Relaxed surfaces of CuPd2Ni2 (I4/mmm)

Miller indices refer to the conventional cell with roughly a = 2.7 Å, c = 17.3 Å. A slab's termination, or an adsorbate's site, needn't be the most stable one. Unless it was free, the lattice is the bulk crystal's, which may come from another functional.

A (105) slab (5 Cu, 10 Ni and 10 Pd atoms, net moment 10.6 μB), relaxed in r2SCAN:
25
Lattice="2.6934 0 0 -1.3467 10.98 0 0 0 22.9551" pbc="T T F"
Pd 0 2.038 7.107
Cu 1.347 4.288 7.229
Pd 0 6.587 7.224
Ni 0 10.751 7.275
Ni 1.347 8.76 7.427
Pd 0 0.47 9.34
Cu 1.347 2.694 9.27
Pd 0 4.944 9.37
Ni 1.347 7.151 9.4
Ni 0 9.204 9.376
Ni 0 7.552 11.404
Cu 1.347 1.069 11.478
Pd 0 3.316 11.469
Pd 1.347 9.803 11.486
Ni 1.347 5.567 11.551
Pd 0 1.669 13.615
Ni 1.347 3.915 13.579
Ni 0 5.968 13.555
Pd 1.347 8.175 13.585
Cu 0 10.425 13.686
Ni 0 4.359 15.528
Ni 1.347 2.368 15.68
Pd 1.347 6.531 15.731
Cu 0 8.831 15.726
Pd 0 0.101 15.848

A (001) slab (2 Cu, 4 Ni and 4 Pd atoms, net moment 3.9 μB), relaxed in r2SCAN with the first 4 atoms held:
10
Lattice="2.6934 0 0 0 2.6934 0 0 0 29.8055" pbc="T T F"
Pd 1.347 1.347 12.172
Cu 0 0 13.993
Pd 1.347 1.347 15.813
Ni 0 0 17.596
Pd 0 0 7.18
Ni 1.347 1.347 8.923
Ni 0 0 10.388
Ni 1.347 1.347 19.061
Pd 0 0 20.85
Cu 1.347 1.347 22.608

A (103) slab (5 Cu, 10 Ni and 10 Pd atoms, net moment 10.4 μB), relaxed in r2SCAN:
25
Lattice="2.6934 0 0 -1.3467 9.5678 0 0 0 25.8856" pbc="T T F"
Ni 0 3.206 7.421
Pd 1.347 1.057 7.567
Cu 1.347 8.397 8.074
Pd 0 6.179 8.402
Ni 1.347 4.098 9.122
Ni 0 2.098 9.581
Pd 0 9.487 10.04
Cu 1.347 7.269 10.407
Pd 0 5.122 11.005
Ni 1.347 2.894 11.442
Ni 0 0.986 12.02
Pd 0 8.348 12.451
Cu 1.347 6.156 12.943
Pd 0 3.963 13.434
Ni 1.347 1.757 13.865
Ni 1.347 9.417 14.444
Pd 0 7.19 14.881
Cu 1.347 5.043 15.478
Pd 0 2.824 15.846
Ni 1.347 0.646 16.305
Ni 1.347 8.214 16.764
Pd 0 6.133 17.483
Cu 1.347 3.915 17.812
Pd 0 1.687 18.318
Ni 0 9.106 18.464

A (107) slab (12 Cu, 24 Ni and 24 Pd atoms, net moment 25.3 μB), relaxed in r2SCAN:
60
Lattice="2.6934 0 0 0 25.6194 0 0 0 25.2217" pbc="T T F"
Cu 0 25.581 7.257
Pd 1.347 2.198 7.528
Pd 0 15.084 7.619
Ni 0 4.301 8.068
Ni 1.347 17.151 8.117
Ni 1.347 6.283 8.244
Ni 0 19.113 8.292
Pd 0 8.543 8.427
Pd 1.347 21.378 8.461
Cu 1.347 10.74 8.923
Cu 0 23.584 8.883
Pd 0 12.977 9.306
Pd 1.347 0.179 9.392
Ni 0 2.375 9.75
Ni 1.347 15.168 9.798
Ni 1.347 4.415 10.069
Ni 0 17.219 10.123
Pd 0 6.645 10.392
Pd 1.347 19.464 10.432
Cu 1.347 8.861 10.662
Cu 0 21.69 10.687
Pd 0 11.075 11.158
Pd 1.347 23.884 11.203
Ni 0 0.484 11.613
Ni 1.347 13.272 11.599
Ni 1.347 2.468 11.777
Ni 0 15.263 11.827
Pd 0 4.661 12.254
Pd 1.347 17.46 12.291
Cu 1.347 6.867 12.591
Cu 0 19.669 12.631
Pd 0 9.076 12.931
Pd 1.347 21.875 12.967
Ni 1.347 11.273 13.395
Ni 0 24.068 13.444
Ni 1.347 0.432 13.609
Ni 0 13.264 13.623
Pd 0 2.652 14.018
Pd 1.347 15.461 14.064
Cu 1.347 4.846 14.535
Cu 0 17.675 14.56
Pd 0 7.072 14.79
Pd 1.347 19.891 14.83
Ni 1.347 9.317 15.099
Ni 0 22.121 15.153
Ni 0 11.368 15.424
Ni 1.347 24.161 15.472
Pd 0 0.737 15.83
Pd 1.347 13.559 15.916
Cu 1.347 2.952 16.338
Cu 0 15.796 16.299
Pd 0 5.159 16.761
Pd 1.347 17.993 16.794
Ni 1.347 7.423 16.93
Ni 0 20.253 16.977
Ni 0 9.386 17.105
Ni 1.347 22.235 17.154
Pd 1.347 11.452 17.603
Pd 0 24.338 17.694
Cu 1.347 0.955 17.965
